Relaxed point defects in Ag3ScCl6 (R-3)

Each is one defect in a periodic cell, named by the atoms that it adds and removes. Nearby atoms may have rearranged, and its site needn't be the most stable one. Unless it was free, the lattice is the bulk crystal's, which may come from another functional.

One Sc vacancy (Ag21Cl42Sc6, net moment 3 μB), relaxed in r2SCAN:
69
Lattice="3.4021 9.821 -5.8945 -3.4021 17.6778 0 13.6084 11.7852 0" pbc="T T T"
Ag 6.804 19.642 -5.875
Ag 6.895 27.452 -5.574
Ag 13.603 27.6 -5.574
Ag 10.121 33.336 -5.574
Ag 13.566 23.564 -5.244
Ag 3.418 29.504 -5.244
Ag 13.636 35.322 -5.244
Cl 4.437 15.467 -4.468
Cl 11.604 19.68 -4.468
Cl 4.372 23.78 -4.468
Cl 11.159 27.294 -4.46
Cl 7.852 29.723 -4.46
Cl 11.609 31.372 -4.46
Cl 4.316 11.963 -4.426
Cl 7.7 17.566 -4.409
Cl 4.558 19.904 -4.409
Cl 14.699 21.327 -4.426
Cl 8.154 21.456 -4.409
Cl 1.398 25.637 -4.426
Cl 1.328 13.849 -4.339
Cl 8.096 13.91 -4.323
Cl 11.178 15.658 -4.286
Cl 1.167 17.846 -4.286
Cl 14.559 17.797 -4.339
Cl 1.194 21.389 -4.323
Cl 11.122 23.627 -4.323
Cl 8.068 25.422 -4.286
Cl 4.525 27.281 -4.339
Ag 10.064 17.73 -3.185
Ag 3.519 17.775 -3.185
Ag 6.83 23.421 -3.185
Sc 10.229 13.743 -3.004
Sc -0.017 19.626 -3.004
Sc 10.201 25.557 -3.004
Sc 3.408 13.727 -2.891
Sc 13.625 19.658 -2.891
Sc 3.38 25.541 -2.891
Ag 6.778 15.863 -2.709
Ag 10.09 21.509 -2.709
Ag 3.545 21.554 -2.709
Cl 9.084 12.003 -1.555
Cl 5.541 13.862 -1.609
Cl 2.486 15.657 -1.571
Cl 12.414 17.895 -1.571
Cl 12.442 21.438 -1.609
Cl -0.951 21.487 -1.555
Cl 2.43 23.626 -1.609
Cl 5.512 25.374 -1.571
Cl 12.28 25.435 -1.555
Cl 12.21 13.648 -1.469
Cl 5.454 17.828 -1.485
Cl -1.09 17.958 -1.469
Cl 9.05 19.38 -1.485
Cl 5.908 21.718 -1.485
Cl 9.293 27.321 -1.469
Cl 2 7.912 -1.434
Cl 5.757 9.561 -1.434
Cl 2.45 11.99 -1.434
Cl 9.237 15.504 -1.427
Cl 2.005 19.604 -1.427
Cl 9.171 23.817 -1.427
Ag -0.027 3.962 -0.651
Ag 10.191 9.78 -0.651
Ag 0.043 15.72 -0.651
Ag 3.488 5.948 -0.32
Ag 0.005 11.684 -0.32
Ag 6.714 11.832 -0.32
Ag 0 0 0
Ag 6.804 19.642 -0.02
